Relaxed structures: R-3m Pt3Te4(0001) on Pnma BaCu2S2(101)

4 cells of Pt3Te4(0001) on 1 of BaCu2S2(101), with [1-210] along [010]; the film is strained by +0.1% and −0.2% in the plane and +0.2% along its normal. The learned potential PET-MAD placed the film on the substrate, for up to three pairs of terminations. DFT then relaxed up to 6 Å on each side of the interface, with the rest of the substrate held and the rest of the film rigid, and the same atoms of each slab alone.

The interface (16 Ba, 32 Cu, 12 Pt, 32 S and 16 Te atoms), relaxed in r2SCAN+rVV10:
108
Lattice="4.003 0 0 0 13.818 0 0 0 51.2" pbc="T T F"
S 1.01 13.591 6.533
S 3.001 6.069 6.872
Cu 3.011 0.645 7.087
Ba 0.999 3.64 7.253
Cu 2.996 8.12 7.832
Cu 0.996 6.596 8.014
Ba 3.001 11.534 8.253
Cu 1.006 0.478 8.741
S 1.002 9.062 8.654
S 3.002 1.936 9.066
S 0.999 5.166 9.912
Cu 2.999 4.002 10.077
S 1.001 12.665 10.39
Ba 2.999 7.3 10.819
Cu 1 10.149 10.759
Ba 1.001 1.681 11.638
Cu 3.002 12.631 11.595
S 3.002 10.148 12.005
Cu 1.001 5.041 12.36
S 3.002 3.864 12.56
S 1.001 7.194 13.352
S 3.002 0.048 13.618
Cu 3.002 8.529 13.771
Ba 1.001 11.317 14.066
Cu 3.002 2.296 14.373
Cu 1.001 0.618 14.896
Ba 3.002 5.415 15.204
Cu 1.001 8.203 15.499
S 1.001 2.866 15.651
S 3.002 9.539 15.917
S 1.001 12.869 16.709
Cu 3.002 11.691 16.91
S 1.001 6.584 17.265
Ba 3.002 1.233 17.631
Cu 1.001 4.101 17.675
Cu 3.002 6.521 18.457
Ba 1.001 9.389 18.501
S 3.002 4.038 18.867
Cu 1.001 12.749 19.223
S 3.002 11.572 19.423
S 1.001 1.084 20.215
S 3.002 7.756 20.481
Cu 3.002 2.419 20.634
Ba 1.001 5.207 20.928
Cu 3.002 10.004 21.236
Cu 1.001 8.326 21.759
Ba 3.002 13.123 22.067
Cu 1.001 2.093 22.361
S 1.001 10.574 22.514
S 3.002 3.429 22.78
S 1.001 6.759 23.572
Cu 3.002 5.581 23.772
S 1.001 0.474 24.128
Ba 3.002 8.941 24.494
Cu 1.001 11.809 24.537
Cu 3.002 0.411 25.32
Ba 1.001 3.279 25.363
S 3.002 11.746 25.73
Cu 1.001 6.639 26.085
S 3.002 5.462 26.286
S 1.001 8.792 27.078
S 3.002 1.646 27.344
Cu 3.002 10.127 27.496
Ba 1.001 12.915 27.791
Cu 3.001 3.895 28.138
Cu 1 2.233 28.575
Ba 3.001 6.989 29.051
Cu 1.001 9.741 29.238
S 1 4.423 29.398
S 3.002 11.148 29.622
S 1.001 0.702 30.299
Cu 3.002 13.345 30.531
S 0.998 8.283 31.117
Ba 3.002 2.69 31.514
Cu 0.999 5.543 31.478
Ba 1.002 11.11 32.118
Cu 2.999 7.884 32.393
S 3 5.596 32.484
S 3.003 13.404 32.844
Cu 1.002 0.184 33.801
Te 2.996 8.53 35.049
Te 2.994 1.75 35.258
Te 0.993 5.058 35.297
Te 0.993 11.905 35.463
Pt 0.994 7.413 36.387
Pt 0.992 0.487 36.498
Pt 2.995 10.76 36.536
Pt 2.994 3.973 36.561
Pt 2.995 6.301 37.897
Pt 0.993 2.795 37.98
Pt 0.993 9.669 37.973
Pt 2.994 13.134 37.963
Te 0.994 5.149 39.146
Te 2.994 1.634 39.177
Te 2.995 8.556 39.159
Te 0.992 11.993 39.218
Te 0.993 0.44 41.826
Te 2.994 3.894 41.826
Te 0.993 7.349 41.826
Te 2.994 10.803 41.826
Pt 0.992 2.744 43.213
Pt 2.993 6.198 43.213
Pt 0.992 9.653 43.213
Pt 2.993 13.107 43.213
Te 2.995 1.595 44.618
Te 0.994 5.05 44.618
Te 2.995 8.504 44.618
Te 0.994 11.959 44.618

The strained slab of R-3m Pt3Te4(0001) alone (12 Pt and 16 Te atoms), relaxed in r2SCAN+rVV10:
28
Lattice="4.003 0 0 0 13.818 0 0 0 23.04" pbc="T T F"
Te 2.992 1.643 6.87
Te 0.99 5.097 6.87
Te 2.992 8.552 6.87
Te 0.991 12.006 6.87
Pt 0.99 0.49 8.082
Pt 2.992 3.944 8.082
Pt 0.99 7.399 8.082
Pt 2.992 10.853 8.082
Pt 0.99 2.799 9.539
Pt 2.992 6.253 9.539
Pt 0.99 9.708 9.539
Pt 2.992 13.162 9.539
Te 2.992 1.654 10.765
Te 0.99 5.108 10.765
Te 2.992 8.563 10.765
Te 0.99 12.018 10.765
Te 0.988 0.481 13.434
Te 2.99 3.935 13.434
Te 0.988 7.39 13.434
Te 2.99 10.844 13.434
Pt 0.987 2.785 14.821
Pt 2.989 6.239 14.821
Pt 0.987 9.694 14.821
Pt 2.989 13.148 14.821
Te 2.991 1.636 16.226
Te 0.989 5.091 16.226
Te 2.991 8.545 16.226
Te 0.989 12 16.226

The interface (16 Ba, 32 Cu, 12 Pt, 32 S and 16 Te atoms), relaxed in r2SCAN+rVV10:
108
Lattice="4.003 0 0 0 13.818 0 0 0 51.2" pbc="T T F"
S 1.01 13.591 6.585
S 3.001 6.069 6.924
Cu 3.011 0.645 7.139
Ba 0.999 3.64 7.305
Cu 2.996 8.12 7.885
Cu 0.996 6.596 8.066
Ba 3.001 11.534 8.305
S 1.002 9.062 8.706
Cu 1.006 0.478 8.793
S 3.002 1.936 9.118
S 0.999 5.166 9.964
Cu 2.999 4.002 10.13
S 1.001 12.665 10.443
Cu 1 10.149 10.811
Ba 2.999 7.3 10.871
Cu 3.002 12.631 11.647
Ba 1.001 1.681 11.69
S 3.002 10.148 12.057
Cu 1.001 5.041 12.412
S 3.002 3.864 12.613
S 1.001 7.194 13.405
S 3.002 0.048 13.671
Cu 3.002 8.529 13.823
Ba 1.001 11.317 14.118
Cu 3.002 2.296 14.425
Cu 1.001 0.618 14.948
Ba 3.002 5.415 15.256
Cu 1.001 8.203 15.551
S 1.001 2.866 15.703
S 3.002 9.539 15.969
S 1.001 12.869 16.761
Cu 3.002 11.691 16.962
S 1.001 6.584 17.317
Ba 3.002 1.233 17.684
Cu 1.001 4.101 17.727
Cu 3.002 6.521 18.509
Ba 1.001 9.389 18.553
S 3.002 4.038 18.919
Cu 1.001 12.749 19.275
S 3.002 11.572 19.475
S 1.001 1.084 20.267
S 3.002 7.756 20.533
Cu 3.002 2.419 20.686
Ba 1.001 5.207 20.98
Cu 3.002 10.004 21.288
Cu 1.001 8.326 21.811
Ba 3.002 13.123 22.119
Cu 1.001 2.093 22.413
S 1.001 10.574 22.566
S 3.002 3.429 22.832
S 1.001 6.759 23.624
Cu 3.002 5.581 23.824
S 1.001 0.474 24.18
Ba 3.002 8.941 24.546
Cu 1.001 11.809 24.59
Cu 3.002 0.411 25.372
Ba 1.001 3.279 25.415
S 3.002 11.746 25.782
Cu 1.001 6.639 26.137
S 3.002 5.462 26.338
S 1.001 8.792 27.13
S 3.002 1.646 27.396
Cu 3.002 10.127 27.548
Ba 1.001 12.915 27.843
Cu 3.002 3.895 28.181
Cu 1 2.237 28.634
Ba 3.004 6.982 29.099
Cu 1.004 9.728 29.28
S 1.002 4.431 29.459
S 3.003 11.159 29.663
S 1.001 0.706 30.363
Cu 3.002 13.357 30.598
S 1.003 8.298 31.175
Ba 3.003 2.718 31.528
Cu 1.003 5.537 31.565
Ba 1 11.153 32.106
Cu 3.005 7.875 32.42
S 3.004 5.594 32.586
S 3.002 13.403 32.934
Cu 1 0.201 33.873
Te 3.009 8.559 35.089
Te 3.009 1.762 35.323
Te 1.008 5.002 35.281
Te 1.007 11.884 35.467
Pt 1.008 7.39 36.517
Pt 1.008 0.494 36.687
Pt 3.01 3.981 36.769
Pt 3.009 10.795 36.778
Te 3.009 6.326 37.972
Te 1.008 2.802 38.127
Te 1.007 9.593 38.081
Te 3.01 13.153 38.112
Te 3.008 1.577 40.672
Te 1.007 5.032 40.672
Te 3.008 8.486 40.672
Te 1.007 11.941 40.672
Pt 1.009 0.43 41.901
Pt 3.01 3.885 41.901
Pt 1.009 7.339 41.901
Pt 3.01 10.794 41.901
Pt 1.01 2.737 43.374
Pt 3.012 6.192 43.374
Pt 1.01 9.646 43.374
Pt 3.012 13.101 43.374
Te 3.012 1.59 44.582
Te 1.011 5.044 44.582
Te 3.012 8.499 44.582
Te 1.011 11.953 44.582

The strained slab of R-3m Pt3Te4(0001) alone (12 Pt and 16 Te atoms), relaxed in r2SCAN+rVV10:
28
Lattice="4.003 0 0 0 13.818 0 0 0 23.04" pbc="T T F"
Te 3.015 1.649 6.889
Te 1.014 5.104 6.889
Te 3.015 8.558 6.889
Te 1.013 12.012 6.889
Pt 1.014 0.499 8.279
Pt 3.015 3.954 8.28
Pt 1.013 7.408 8.279
Pt 3.015 10.863 8.279
Te 1.014 2.806 9.655
Te 3.015 6.261 9.655
Te 1.014 9.715 9.655
Te 3.015 13.17 9.655
Te 3.019 1.63 12.313
Te 1.018 5.084 12.313
Te 3.019 8.539 12.313
Te 1.018 11.993 12.313
Pt 1.02 0.483 13.541
Pt 3.022 3.937 13.541
Pt 1.02 7.392 13.541
Pt 3.022 10.846 13.541
Pt 1.021 2.79 15.014
Pt 3.023 6.244 15.014
Pt 1.021 9.699 15.014
Pt 3.023 13.153 15.014
Te 3.023 1.642 16.222
Te 1.022 5.097 16.222
Te 3.023 8.551 16.222
Te 1.022 12.006 16.222

The interface (16 Ba, 32 Cu, 12 Pt, 32 S and 16 Te atoms), relaxed in r2SCAN+rVV10:
108
Lattice="4.003 0 0 0 13.818 0 0 0 51.84" pbc="T T F"
S 0.993 11.315 6.812
S 1.007 5.126 7.28
Cu 2.992 10.472 7.437
Ba 2.998 13.487 7.821
Cu 0.998 3.072 8.105
Cu 3.007 5.098 8.356
Ba 0.999 7.767 8.639
S 2.999 2.381 9.004
Cu 0.998 11.154 9.291
S 3.003 9.895 9.653
S 1.002 13.27 10.349
S 3.005 6.178 10.595
Cu 3.003 0.844 10.775
Ba 0.999 3.646 11.094
Cu 2.997 8.368 11.462
Cu 0.998 6.708 11.906
Ba 3.002 11.525 12.213
Cu 1.001 0.495 12.508
S 1.001 8.976 12.66
S 3.002 1.831 12.926
S 1.001 5.161 13.718
Cu 3.002 3.983 13.919
S 1.001 12.694 14.274
Ba 3.002 7.343 14.64
Cu 1.001 10.211 14.684
Ba 1.001 1.681 15.509
Cu 3.002 12.631 15.466
S 3.002 10.148 15.876
Cu 1.001 5.041 16.231
S 3.002 3.864 16.432
S 1.001 7.194 17.224
S 3.002 0.048 17.49
Cu 3.002 8.529 17.642
Ba 1.001 11.317 17.937
Cu 3.002 2.296 18.245
Cu 1.001 0.618 18.768
Ba 3.002 5.415 19.075
Cu 1.001 8.203 19.37
S 1.001 2.866 19.523
S 3.002 9.539 19.788
S 1.001 12.869 20.581
Cu 3.002 11.691 20.781
S 1.001 6.584 21.137
Ba 3.002 1.233 21.503
Cu 1.001 4.101 21.546
Cu 3.002 6.521 22.329
Ba 1.001 9.389 22.372
S 3.002 4.038 22.739
Cu 1.001 12.749 23.094
S 3.002 11.572 23.294
S 1.001 1.084 24.087
S 3.002 7.756 24.353
Cu 3.002 2.419 24.505
Ba 1.001 5.207 24.8
Cu 3.002 10.004 25.107
Cu 1.001 8.326 25.631
Ba 3.002 13.123 25.938
Cu 1.001 2.093 26.233
S 1.001 10.574 26.385
S 3.002 3.429 26.651
S 1.001 6.759 27.443
Cu 3.002 5.581 27.644
S 1.001 0.474 27.999
Ba 3.002 8.911 28.285
Cu 1.001 11.826 28.399
Cu 3.002 0.418 29.28
Ba 1 3.253 29.348
S 3.002 11.762 29.564
Cu 1 6.624 29.915
S 3.002 5.476 30.057
S 1.001 8.704 30.928
Cu 3.003 10.016 31.11
S 3.002 1.549 31.433
Ba 1 12.898 31.745
Cu 3 3.867 31.99
Cu 0.997 2.344 32.803
Ba 3.001 7.018 32.766
S 0.999 4.609 32.851
Cu 0.999 9.823 33.143
S 3.001 10.912 33.18
Te 0.994 1.881 35.468
Te 0.995 8.757 35.563
Te 2.995 5.225 35.705
Te 2.994 12.256 35.749
Pt 2.996 0.793 36.775
Pt 2.996 7.599 36.785
Pt 0.993 11.052 36.841
Pt 0.994 4.117 36.883
Pt 0.994 13.403 38.246
Pt 2.995 3.012 38.35
Pt 0.994 6.465 38.265
Pt 2.994 9.921 38.298
Te 0.994 1.857 39.529
Te 2.996 5.337 39.52
Te 0.993 8.772 39.494
Te 2.995 12.261 39.499
Te 2.994 0.668 42.177
Te 0.993 4.123 42.177
Te 2.994 7.577 42.177
Te 0.993 11.032 42.177
Pt 2.993 2.973 43.564
Pt 0.992 6.427 43.564
Pt 2.993 9.882 43.564
Pt 0.992 13.336 43.564
Te 0.994 1.824 44.969
Te 2.995 5.279 44.969
Te 0.994 8.733 44.969
Te 2.995 12.188 44.969
